Relaxed surfaces of Sr5Ta6O20 (P21)

Miller indices refer to the conventional cell with roughly a = 7.9 Å, b = 5.6 Å, c = 19.3 Å, beta = 95.9°. A slab's termination, or an adsorbate's site, needn't be the most stable one. Unless it was free, the lattice is the bulk crystal's, which may come from another functional.

A (010) slab (80 O, 20 Sr and 24 Ta atoms), relaxed in r2SCAN+rVV10 with the first 48 atoms held:
124
Lattice="7.8889 0 0 -1.974 19.1208 0 0 0 26.8183" pbc="T T F"
O -0.003 12.263 11.747
O 1.972 4.104 11.766
Sr 1.974 8.543 11.792
O -0.002 17.704 11.789
Sr 1.972 1.402 11.941
Ta 1.97 11.993 11.926
Ta 5.912 11.988 11.925
Ta 1.957 17.737 11.942
Ta 5.927 17.736 11.942
Ta -0.022 4.27 11.955
Ta 3.968 4.267 11.952
Sr 5.921 8.505 11.983
Sr -0.004 14.866 11.957
Sr 3.941 14.881 11.977
O 3.943 12.277 12.15
O 5.916 4.073 12.154
O 3.943 17.696 12.164
O 1.884 10.695 13.24
O 5.998 10.674 13.245
O 0.23 2.738 13.346
O 1.92 16.283 13.282
O 5.966 16.273 13.275
O 3.715 2.744 13.35
O 0.096 8.341 13.361
O 3.852 8.355 13.357
O 1.814 13.591 13.37
O 6.074 13.578 13.387
O -1.853 19.1 13.376
O 1.847 19.108 13.366
O 0.104 5.42 13.472
O 3.838 5.427 13.457
O 5.917 1.417 14.612
O 5.918 6.858 14.57
Sr 3.941 10.578 14.615
O 3.943 15.017 14.589
Ta 0.003 7.133 14.748
Ta 3.945 7.128 14.749
Ta -0.013 1.385 14.765
Ta 3.957 1.384 14.765
Sr 1.973 4.24 14.8
Sr 5.919 4.255 14.78
Sr -0.006 10.616 14.806
Ta 1.947 14.854 14.775
Ta 5.937 14.851 14.778
Sr 3.943 17.719 14.764
O 1.972 1.425 14.987
O 1.972 6.844 14.973
O -0.002 15.047 14.977
O 0.016 8.785 7.872
O 3.93 8.769 7.896
O -0.017 2.982 8.047
O 3.965 2.986 8.056
O 2.018 12.994 8.18
O 5.867 12.989 8.193
O 5.926 6.789 8.701
O 3.945 15.077 8.687
O 5.918 1.076 8.758
O 1.964 6.814 8.829
Sr 3.94 11.165 8.814
Sr 5.924 4.27 9.029
Ta 3.963 7.349 8.983
Ta -0.016 7.384 8.975
O -0.003 14.88 9.004
Sr 1.968 4.246 9.108
Sr -0.009 11.122 9.051
Ta 1.987 14.57 9.114
Ta 5.9 14.569 9.121
O 1.972 1.417 9.209
Ta -0.047 1.531 9.222
Ta 3.992 1.531 9.224
Sr 3.943 17.631 9.358
O 4.01 5.325 10.273
O -0.067 5.352 10.298
O 2.053 18.979 10.322
O 5.833 18.986 10.33
O 2.059 10.841 10.4
O 5.82 10.86 10.401
O 2.166 16.288 10.393
O 5.72 16.29 10.392
O 4.012 8.259 10.511
O -0.064 8.362 10.475
O -0.162 2.622 10.671
O 4.105 2.607 10.682
O 2.1 13.703 10.706
O 5.791 13.706 10.719
O 2.165 16.346 15.939
O 5.722 16.341 15.938
O 4.048 0.032 16.027
O 7.786 0.035 16.033
O -0.113 5.484 15.966
O 4.055 5.476 15.954
O 2.039 10.692 16.01
O -0.027 2.936 16.099
O 3.972 2.932 16.102
O 5.842 10.64 16.107
O -0.076 8.334 16.172
O 4.018 8.311 16.172
O 2.032 13.609 16.275
O 5.854 13.603 16.297
O -0.001 17.664 17.238
O 3.944 17.681 17.421
Ta 1.991 11.751 17.487
Ta 5.889 11.818 17.499
Sr 1.968 1.19 17.629
Ta -0.022 4.572 17.562
Ta 3.967 4.569 17.558
O 0.01 12.218 17.574
Sr 0.008 15.125 17.557
Sr 3.932 15.103 17.587
O 1.973 4.071 17.701
Sr 1.971 8.039 17.723
O 3.928 12.265 17.745
Ta 1.971 17.761 17.689
Ta 5.915 17.755 17.691
O 5.916 4.267 17.816
Sr 5.911 8.358 17.775
O 0.148 6.147 18.446
O 3.799 6.15 18.433
O 1.951 10.337 18.625
O 1.942 16.126 18.616
O 5.944 16.114 18.608
O 0.229 0.049 18.787
O 3.716 0.061 18.779
O 5.94 10.518 18.766

A (210) slab (160 O, 40 Sr and 48 Ta atoms), relaxed in r2SCAN+rVV10 with the first 146 atoms held:
248
Lattice="13.7746 0 0 -1.1306 19.1892 0 0 0 31.622" pbc="T T F"
Ta 1.285 17.548 12.023
Sr 4.737 17.529 12.032
Ta 8.186 17.545 12.045
O 3.723 8.2 12.061
O 0.179 10.474 12.11
O 5.992 1.156 12.183
O 7.159 10.441 12.25
O 12.572 1.146 12.398
O 0.032 13.358 12.372
Ta 2.428 3.986 12.535
Sr 5.855 3.976 12.52
Ta 9.287 3.993 12.5
Sr 12.726 3.96 12.53
O 6.027 6.58 12.618
O 7.086 13.322 12.638
O 0.166 16.037 12.635
O 7.116 16.021 12.714
O 12.584 6.547 12.847
O 0.054 18.853 12.861
O 1.137 2.419 12.998
O 9.469 11.965 13.071
O 7.074 18.827 13.066
O 2.252 11.96 13.303
O 8.291 2.381 13.371
O 1.119 5.079 13.386
Ta 5.868 14.533 13.427
Sr 9.295 14.55 13.41
Ta 12.731 14.539 13.388
Sr 2.392 14.563 13.423
O 8.115 5.056 13.566
O 1.21 8 13.588
O 9.435 17.385 13.555
O 8.202 7.973 13.743
O 4.647 10.417 13.79
O 2.24 17.359 13.768
Ta 0.117 0.979 13.889
Ta 6.988 0.981 13.869
Sr 10.441 0.998 13.879
O 11.645 10.39 13.94
O 10.584 3.698 14.007
O 4.551 13.323 14.093
O 4.583 16.01 14.144
O 3.378 3.649 14.226
O 11.572 13.302 14.256
Ta 0.122 6.704 14.354
Ta 7.011 6.709 14.356
Sr 10.564 8.12 14.398
Sr 3.521 8.073 14.506
O 11.73 15.972 14.522
O 4.621 18.75 14.483
Sr 0.229 10.148 14.565
O 5.874 2.377 14.721
Sr 6.959 10.178 14.676
O 11.656 18.725 14.676
O 12.814 2.36 14.806
Ta 3.563 11.547 14.759
Ta 10.452 11.552 14.762
O 5.72 5.065 14.924
O 0.252 14.573 14.927
O 5.881 7.96 15.15
O 12.802 5.031 15.171
O 6.821 14.584 15.151
Ta 10.432 17.275 15.245
O 12.869 7.927 15.283
O 9.325 10.201 15.332
Sr 0.109 17.257 15.254
Ta 3.558 17.273 15.267
O 1.364 0.883 15.405
O 2.531 10.169 15.472
O 7.943 0.873 15.62
O 9.178 13.085 15.594
Sr 1.227 3.703 15.742
Ta 4.659 3.72 15.722
Sr 8.097 3.688 15.751
Ta 11.575 3.714 15.757
O 1.399 6.308 15.84
O 2.458 13.049 15.86
O 2.488 15.748 15.936
O 9.312 15.765 15.857
O 7.955 6.274 16.068
O 9.201 18.58 16.083
O 10.283 2.147 16.22
O 4.84 11.693 16.293
O 2.446 18.555 16.288
O 11.398 11.687 16.525
O 3.663 2.108 16.593
O 10.266 4.806 16.608
Ta 1.24 14.26 16.649
Sr 4.667 14.277 16.632
Ta 8.103 14.267 16.61
Sr 11.539 14.29 16.645
O 3.487 4.783 16.788
O 10.356 7.728 16.81
O 4.807 17.113 16.777
O 3.574 7.7 16.965
O 0.019 10.144 17.012
O 11.386 17.087 16.99
Ta 2.36 0.709 17.09
Sr 5.812 0.725 17.101
Ta 9.263 0.706 17.111
O 5.955 3.426 17.229
O 7.017 10.117 17.162
O -0.077 13.05 17.315
O 12.525 3.377 17.448
O -0.046 15.737 17.366
O 6.943 13.029 17.478
Ta 2.383 6.436 17.578
Ta 9.269 6.431 17.576
Sr 5.935 7.848 17.62
Sr 12.667 7.8 17.728
O 7.102 15.699 17.744
O -0.008 18.477 17.705
Sr 9.376 9.876 17.787
O 1.245 2.105 17.943
Sr 2.33 9.905 17.898
O 7.028 18.453 17.898
O 8.186 2.087 18.028
Ta 5.824 11.279 17.984
Ta 12.71 11.274 17.981
O 1.092 4.792 18.146
O 9.399 14.3 18.149
O 8.174 4.758 18.393
O 1.252 7.687 18.372
O 2.193 14.312 18.373
O 8.241 7.655 18.505
Ta 5.803 17.003 18.467
Sr 9.255 16.984 18.476
Ta 12.705 17 18.489
O 10.51 0.611 18.627
O 4.697 9.929 18.554
O 11.677 9.896 18.694
O 3.315 0.601 18.842
O 4.55 12.813 18.816
Ta 0.03 3.447 18.944
Sr 3.469 3.415 18.973
Ta 6.946 3.441 18.979
Sr 10.373 3.43 18.964
O 10.545 6.035 19.062
O 11.604 12.777 19.082
O 4.684 15.492 19.079
O 11.634 15.475 19.158
O 3.327 6.001 19.29
O 4.572 18.308 19.305
O 5.655 1.874 19.442
O 0.212 11.42 19.515
O 11.592 18.282 19.51
O -0.725 17.935 7.574
O 7.6 4.197 7.936
Ta 12.353 17.731 9.149
O 11.555 15.998 9.207
Sr 3.218 4.503 9.289
O 3.266 1.831 9.419
O 12.512 0.127 9.546
Ta 6.882 3.836 9.482
O 5.98 2.167 9.605
O 3.286 6.818 9.798
O 5.561 5.066 9.993
O 11.769 13.366 10.044
O 12.887 7.22 10.112
O 1.41 12.822 10.135
O 6.642 12.198 10.202
Sr 0.271 14.77 10.219
O 12.702 2.725 10.307
O 5.889 8.221 10.337
Ta 10.575 14.734 10.388
Sr 6.868 14.934 10.394
O 0.034 17.755 10.35
Sr 1.098 1.512 10.522
O 9.221 10.699 10.532
Ta 4.521 1.383 10.701
O 9.074 13.607 10.694
O 6.85 17.484 10.692
Ta 11.579 1.327 10.809
O 1.584 3.88 10.838
O 2.59 10.412 10.802
O 8.027 3.989 11.01
Sr 1.529 8.214 11.008
O 9.286 16.195 10.994
Ta 4.688 6.996 11.061
Sr 4.974 10.421 11.186
O 2.268 16.196 11.219
Ta 11.592 6.916 11.311
Sr 8.129 8.542 11.263
O 2.604 18.913 11.261
Ta 8.025 11.875 11.366
O 9.232 19.12 11.396
Sr 11.431 11.163 11.459
O 10.359 2.613 11.598
O 10.443 5.367 11.577
Ta 1.477 11.659 11.553
O 10.668 8.425 11.74
O 3.845 2.654 11.832
O 4.928 14.9 11.811
O 3.702 5.286 12.008
O 11.373 14.971 12.069
O 5.702 4.67 19.696
O 6.827 11.333 19.767
Ta 10.536 14.01 19.814
Sr 0.334 14.122 19.76
Sr 6.787 14.232 19.777
O 12.799 1.807 19.854
O 12.504 4.547 20.045
O 0.153 16.618 19.969
Ta 3.594 14.091 20.053
O 6.76 16.646 20.121
Ta 11.431 0.357 20.229
O 1.281 3.327 20.319
O 12.799 7.318 20.35
O 5.984 7.55 20.325
O 2.439 9.922 20.446
Ta 4.696 0.465 20.462
Sr 1.358 0.949 20.535
O 9.312 9.933 20.453
O 7.967 3.13 20.693
Ta 11.47 6.037 20.687
O 9.002 13.045 20.741
Ta 4.688 6.24 20.775
Sr 1.42 7.679 20.848
O 2.439 12.624 20.839
O 9.435 18.074 20.807
Sr 8.28 7.604 20.943
O 2.41 15.378 20.937
Sr 4.783 9.672 21.019
Ta 8.184 11.272 21.011
Ta 1.174 11.161 21.086
Sr 11.754 9.391 21.179
O 3.713 1.867 21.261
O 4.925 14.191 21.333
O 2.584 18.044 21.289
O 10.453 1.689 21.439
O 11.385 14.223 21.537
Sr 4.856 16.906 21.539
O 10.254 4.649 21.644
O 3.651 7.548 21.621
Ta 1.066 16.917 21.579
O 10.52 7.359 21.684
O 5.951 0.342 21.828
O 0.234 9.773 21.94
Ta 9.296 3.053 22
O 0 12.601 22.038
O 0.033 18.276 22.134
O 5.094 5.175 22.192
Sr 5.783 2.806 22.353
O 7.278 10.56 22.379
O 0.266 15.494 22.728
Ta 12.839 14.034 22.815
O 8.29 2.934 23.466
O 12.305 13.632 24.418

A (012) slab (120 O, 30 Sr and 36 Ta atoms), relaxed in r2SCAN+rVV10 with the first 96 atoms held:
186
Lattice="7.8889 0 0 -1.974 22.2061 0 0 0 31.2708" pbc="T T F"
Ta 0.003 7.688 12.027
Ta 3.945 7.683 12.024
O 1.972 7.325 12.073
Ta 1.97 13.308 12.068
Ta 5.912 13.303 12.065
O -0.003 13.631 12.051
O -1.853 21.56 12.068
O 1.847 21.573 12.064
O 3.943 13.438 12.405
O -0.159 5.575 12.477
O 4.101 5.572 12.456
O 1.884 11.522 12.539
O 5.998 11.501 12.533
Sr 3.943 19.666 12.561
O 1.972 3.725 12.78
Ta -0.022 3.772 13.027
Ta 3.968 3.771 13.023
O 5.916 3.501 13.099
O 2.2 17.793 13.093
O 5.685 17.801 13.092
O 0.23 1.745 13.446
O 3.715 1.748 13.453
Sr -0.004 15.765 13.556
Sr 3.941 15.768 13.58
Sr 3.941 10.721 13.664
O -0.083 8.147 13.831
O 4.031 8.132 13.816
Sr -0.006 10.657 13.848
O 3.943 22.17 13.864
Ta 1.983 22.064 13.979
Ta 5.902 22.064 13.98
O 1.814 13.949 14.124
O 6.074 13.929 14.132
O -0.002 21.986 14.191
O 2.094 20.159 14.508
O 5.793 20.161 14.521
O 0.104 3.99 14.918
O 3.838 4.004 14.909
O -0.002 18.295 14.854
Ta 1.957 18.245 15.002
Ta 5.927 18.244 15.002
Sr 1.974 7.534 15.06
O 2.063 10.087 15.107
O 5.819 10.098 15.118
Sr 5.921 7.404 15.205
O 3.943 18.097 15.173
O 1.92 16.312 15.417
O 5.966 16.307 15.406
Sr 1.973 2.299 15.462
Sr 5.919 2.322 15.452
O 3.994 0.428 15.872
O 7.838 0.44 15.872
O 3.943 14.557 15.898
Ta 1.947 14.322 15.976
Ta 5.937 14.318 15.977
O -0.002 14.386 16.248
O 0.096 6.562 16.308
O 3.852 6.576 16.312
Sr -0.002 20.644 16.418
O 5.918 4.671 16.595
O 2.077 12.558 16.682
O 5.811 12.557 16.699
O 1.972 4.454 16.934
Ta 0.003 4.817 16.888
Ta 3.945 4.812 16.886
Ta 1.97 10.437 16.929
Ta 5.912 10.432 16.926
O -0.003 10.76 16.912
O 1.847 18.702 16.926
O 6.036 18.69 16.93
O -0.159 2.704 17.338
O 4.101 2.701 17.317
O 3.943 10.567 17.266
O 5.998 8.63 17.394
O 1.884 8.651 17.401
Sr 3.943 16.795 17.423
O 1.972 0.854 17.641
Ta -0.022 0.901 17.888
Ta 3.968 0.9 17.884
O 5.916 0.63 17.96
O 2.2 14.922 17.954
O 5.685 14.93 17.954
O -1.744 21.08 18.307
O 1.741 21.084 18.314
Sr -0.004 12.894 18.417
Sr 3.941 12.897 18.442
Sr 3.941 7.85 18.525
O -0.083 5.276 18.692
O 4.031 5.261 18.677
Sr -0.006 7.786 18.709
O 3.943 19.299 18.725
Ta 1.983 19.193 18.84
Ta 5.902 19.193 18.841
O 1.814 11.078 18.986
O 6.074 11.058 18.993
O -0.002 19.115 19.053
Sr 3.943 22.186 7.964
O 2.259 20.281 8.326
O 5.625 20.285 8.325
O -0.047 4.369 8.676
O 3.993 4.369 8.685
O 5.917 2.34 8.788
Sr 3.942 18.436 8.826
Sr -0.003 18.6 8.837
O 1.863 17.057 9.221
O 6.021 17.052 9.221
O 0.053 0.641 9.329
O 3.892 0.639 9.32
Ta -0.048 2.681 9.347
Ta 3.991 2.677 9.347
O 1.972 2.592 9.381
Sr 1.976 5.593 10.037
Sr 5.914 5.707 10.037
O -0.002 20.907 10.024
O 3.908 7.054 10.145
Ta 1.96 20.98 10.082
Ta 5.924 20.98 10.083
O 0.037 7.044 10.156
O 2.088 12.836 10.304
O 5.799 12.773 10.316
O 3.942 21.169 10.293
Sr 1.966 10.473 10.427
Sr 5.923 10.349 10.522
O 2.097 19.18 10.771
O 5.788 19.176 10.765
O -0.175 3.018 11.136
O 4.117 3.001 11.138
Ta 1.951 17.134 11.073
Ta 5.931 17.132 11.071
O 3.942 17.277 11.081
O -0.004 17.324 11.316
O 0.071 9.527 11.485
O 3.873 9.543 11.475
Sr 1.971 1.177 11.583
O 5.917 7.612 11.893
O 2.024 15.419 11.874
O 5.859 15.412 11.873
O 2.077 17.394 19.401
O 5.808 17.394 19.404
Sr 5.917 4.245 19.714
Sr 1.977 4.476 19.681
O -0.001 15.339 19.687
O 0.037 1.13 19.833
O 3.906 1.141 19.822
O 3.942 15.222 19.967
Ta 1.993 15.328 20.002
Ta 5.891 15.327 20.001
O 2.045 7.027 20.09
O 5.837 7.058 20.099
Sr 0.004 21.832 20.164
Sr 3.935 21.876 20.207
O 1.913 13.359 20.411
O 5.972 13.356 20.4
Ta 5.939 11.448 20.762
Ta 1.947 11.452 20.76
O 3.942 11.571 20.847
O 2.016 19.904 20.914
O 5.867 19.887 20.914
O 0 11.532 21.101
Sr -0.003 17.489 21.145
O 0.039 3.845 21.211
O 3.907 3.861 21.178
O 5.911 1.822 21.608
O 1.979 1.763 21.696
O 0.001 7.815 21.746
O 2.04 9.716 21.679
O 5.846 9.724 21.697
O 1.779 16.083 21.651
O 6.108 16.079 21.652
Ta 1.976 7.791 21.767
Ta 5.907 7.795 21.769
Ta 0.016 2.116 21.916
Ta 3.932 2.153 21.932
O 3.938 7.684 22.003
O 1.975 22.131 22.484
O 5.911 22.116 22.463
Ta 2.002 20.362 22.673
Ta 5.883 20.35 22.668
O -0.003 19.977 22.949
O 1.897 6.421 23.118
O 5.986 6.413 23.114
O 3.942 20.085 23.093
Sr 3.942 5.28 23.229
Sr -0.003 5.116 23.339
O -0.021 2.682 23.613
O 3.965 2.796 23.601

A (111) slab (120 O, 30 Sr and 36 Ta atoms), relaxed in r2SCAN+rVV10 with the first 100 atoms held:
186
Lattice="9.7011 0 0 1.6806 19.9638 0 0 0 31.0955" pbc="T T F"
Sr 6.563 3.788 12.057
Ta 8.219 11.863 12.052
O 4.184 16.328 12.119
O 8.851 16.439 12.097
Ta 8.164 0.715 12.311
O 9.011 4.862 12.529
O 4.263 4.983 12.51
O 6.685 6.331 12.64
Sr 5.051 10.214 12.643
O 7.521 10.282 12.751
O 6.479 17.604 12.782
O 2.613 10.342 12.87
Ta 3.337 14.606 12.886
O 4.075 19.026 12.956
O 8.922 19.056 12.975
O 9.929 11.838 13.093
Ta 3.337 3.467 13.167
O 4.282 7.799 13.202
Sr 1.809 7.934 13.161
O 9.07 7.687 13.278
O 9.649 0.369 13.602
O 2.317 1.724 13.677
O 7.357 1.811 13.748
O 7.5 13.017 13.739
Ta 8.222 17.362 13.727
O 2.566 13.121 13.798
O 5.068 14.471 13.901
Ta 8.187 6.222 13.959
Sr 9.805 14.282 14.005
Sr 9.759 3.109 14.266
Ta 1.728 11.207 14.255
O 4.804 2.908 14.355
O 7.478 15.643 14.367
Ta 1.692 0.05 14.523
O 2.355 4.248 14.601
O 7.204 4.384 14.55
O 2.729 15.694 14.554
O 9.905 17.039 14.691
Sr 4.966 17.018 14.814
O 0.893 9.672 14.857
Sr 8.145 9.546 15.001
O 5.665 9.726 14.97
O 9.657 5.563 15.148
Ta 6.58 13.934 15.112
Ta 6.506 2.817 15.343
O 7.349 7.186 15.316
O 2.633 18.349 15.3
O 7.476 18.315 15.296
O 2.425 7.074 15.373
Sr 4.907 7.192 15.499
O 5.055 19.753 15.505
O 3.202 11.097 15.61
Sr 9.816 19.703 15.619
O 10.462 12.426 15.752
O 5.594 12.499 15.892
Ta 1.708 16.707 15.911
O 0.942 1.123 16.005
O 5.902 0.982 16.127
Ta 1.691 5.557 16.155
Sr 3.301 13.631 16.224
O 8.237 2.368 16.26
Ta 4.933 10.543 16.45
O 8.05 13.749 16.41
Sr 3.278 2.468 16.454
O 10.599 15.008 16.516
O 5.565 15.119 16.495
Ta 6.559 19.359 16.708
O 5.726 3.542 16.926
O 0.977 3.663 16.907
O 3.399 5.011 17.038
Sr 1.765 8.893 17.041
O 4.236 8.962 17.148
O 3.193 16.284 17.18
O 9.028 9.022 17.267
Ta 9.752 13.285 17.283
O 5.636 17.736 17.372
O 10.491 17.706 17.353
O 6.643 10.517 17.49
Ta 9.753 2.147 17.564
O 0.996 6.478 17.599
Sr 8.224 6.613 17.558
O 5.784 6.367 17.675
O 8.044 19.013 17.999
O 8.733 0.404 18.075
O 4.071 0.491 18.146
O 4.214 11.697 18.136
Ta 4.936 16.042 18.125
O 8.982 11.8 18.195
O 1.782 13.151 18.298
Ta 4.901 4.902 18.357
Sr 6.519 12.962 18.402
Sr 6.473 1.789 18.664
Ta 8.143 9.887 18.652
O 1.518 1.588 18.753
O 4.192 14.323 18.764
O 3.918 3.064 18.948
Ta 9.788 18.694 18.92
O 8.77 2.928 18.998
O 9.144 14.374 18.951
O 6.619 15.719 19.088
O 2.415 7.772 8.174
O 10.992 19.457 8.212
O 2.634 16.957 8.256
O 5.033 13.391 8.597
O 6.17 10.665 8.747
Sr 4.558 8.947 8.822
Sr 3.239 3.928 9.325
Sr 3.891 15.35 9.341
Ta 1.835 18.201 9.307
O 3.208 1.663 9.49
O 1.062 5.235 9.564
Ta 1.847 6.952 9.674
Ta 5.338 11.99 9.685
O 1.403 14.205 9.699
O 5.377 3.233 9.849
O 10.048 16.9 9.788
O 8.183 4.388 10.05
O 3.857 10.875 10.125
O 5.961 16.795 10.244
O 3.528 18.522 10.31
Ta 4.856 1.494 10.418
O 3.51 6.626 10.512
Sr 8.271 18.38 10.573
O 9.082 11 10.673
O 0.897 8.053 10.765
O 5.734 8.162 10.824
Ta 10.044 15.235 10.772
O 6.099 19.531 10.756
Sr 1.787 12 10.865
O 6.736 1.089 11.003
Ta 9.671 4.099 10.983
O 10.712 19.549 11.013
Sr 8.254 8.693 11.092
O 6.44 12.314 11.235
Sr 1.635 0.825 11.281
O 3.857 13.627 11.348
O 8.814 13.833 11.34
Ta 5.03 17.972 11.424
O 9.282 2.338 11.61
O 1.99 3.686 11.621
Ta 4.993 6.79 11.903
Sr 6.588 15.03 11.907
O 4.304 2.145 12.022
O 1.568 15.167 12.172
O 2.389 8.556 19.323
O 6.386 4.257 19.442
Sr 4.812 7.961 19.426
O 7.332 8.418 19.431
Ta 3.31 12.688 19.38
O 3.879 5.803 19.611
O 8.914 5.807 19.618
Sr 2.036 16.117 19.642
O 4.275 16.99 19.571
Sr 1.559 4.713 19.683
O 1.875 18.614 19.661
O 9.485 16.971 19.805
Ta 3.103 1.614 19.901
O 9.714 9.895 19.951
Sr 6.226 18.5 19.97
O 7.051 11.135 20.137
Ta 8.06 15.732 20.366
O 8.975 19.683 20.444
O 2.075 11.716 20.545
Sr 9.327 12.47 20.634
Ta 7.993 4.495 20.686
Ta 1.923 9.678 20.659
O 4.993 1.243 20.763
O 4.657 12.72 20.817
O 4.391 19.795 20.814
O 4.071 9.872 20.97
O 2.315 2.65 21.166
Sr 8.841 7.534 21.313
Ta 5.512 11.092 21.302
Ta 2.753 18.876 21.289
O 7.297 16.982 21.401
O 8.203 14.281 21.479
O 7.611 2.613 21.62
O 9.704 4.363 21.55
Ta 6.625 0.997 21.723
O 7.278 5.778 21.745
O 2.647 17.186 21.883
O 1.336 8.691 22.024
O 0.069 0.074 22.264
Sr 0.37 2.369 22.6
O 6.074 11.001 22.94
O 6.388 0.469 23.36
